Relaxed structures: Hf2GaN

In Hf2GaN, every Ga atom was replaced by Sc or Fe. Each began in the structure of Hf2GaN, and the atoms and the lattice relaxed within its symmetry.

Hf2GaN (P63/mmc), relaxed in PBEsol:
{"group": "P6_3/mmc", "cell": {"a": 3.185, "c": 13.765}, "sites": [["Ga", "2c", "1/3", "2/3", 0.25], ["Hf", "4f", "1/3", "2/3", 0.591], ["N", "2a", 0, 0, 0]]}

Hf2GaN (P63/mmc), relaxed in HSE06:
{"group": "P6_3/mmc", "cell": {"a": 3.203, "c": 13.911}, "sites": [["Ga", "2c", "1/3", "2/3", 0.25], ["Hf", "4f", "1/3", "2/3", 0.5906], ["N", "2a", 0, 0, 0]]}

Hf2ScN (P63/mmc), relaxed in r2SCAN:
{"group": "P6_3/mmc", "cell": {"a": 3.228, "c": 15.663}, "sites": [["Hf", "4f", "1/3", "2/3", 0.5817], ["N", "2a", 0, 0, 0], ["Sc", "2c", "1/3", "2/3", 0.25]]}

Hf2ScN (P63/mmc), relaxed in HSE06:
{"group": "P6_3/mmc", "cell": {"a": 3.233, "c": 15.662}, "sites": [["Hf", "4f", "1/3", "2/3", 0.5815], ["N", "2a", 0, 0, 0], ["Sc", "2c", "1/3", "2/3", 0.25]]}

Hf2FeN (P63/mmc), spin-polarized, relaxed in PBEsol:
{"group": "P6_3/mmc", "cell": {"a": 3.123, "c": 13.127}, "sites": [["Fe", "2c", "1/3", "2/3", 0.25], ["Hf", "4f", "1/3", "2/3", 0.6033], ["N", "2a", 0, 0, 0]]}

Hf2FeN (P63/mmc), spin-polarized, relaxed in HSE06 (doubtful):
{"group": "P6_3/mmc", "cell": {"a": 3.183, "c": 13.687}, "sites": [["Fe", "2c", "1/3", "2/3", 0.25], ["Hf", "4f", "1/3", "2/3", 0.5972], ["N", "2a", 0, 0, 0]]}

Hf2FeN (P63/mmc), held on the lattice of Hf2GaN, spin-polarized, relaxed in r2SCAN:
{"group": "P6_3/mmc", "cell": {"a": 3.205, "c": 13.826}, "sites": [["Fe", "2c", "1/3", "2/3", 0.25], ["Hf", "4f", "1/3", "2/3", 0.5985], ["N", "2a", 0, 0, 0]]}

Hf2FeN (P63/mmc), held on the lattice of Hf2GaN, spin-polarized, relaxed in PBEsol:
{"group": "P6_3/mmc", "cell": {"a": 3.185, "c": 13.766}, "sites": [["Fe", "2c", "1/3", "2/3", 0.25], ["Hf", "4f", "1/3", "2/3", 0.6007], ["N", "2a", 0, 0, 0]]}

Hf2FeN (P63/mmc), held on the lattice of Hf2GaN, spin-polarized, relaxed in HSE06:
{"group": "P6_3/mmc", "cell": {"a": 3.203, "c": 13.909}, "sites": [["Fe", "2c", "1/3", "2/3", 0.25], ["Hf", "4f", "1/3", "2/3", 0.5958], ["N", "2a", 0, 0, 0]]}
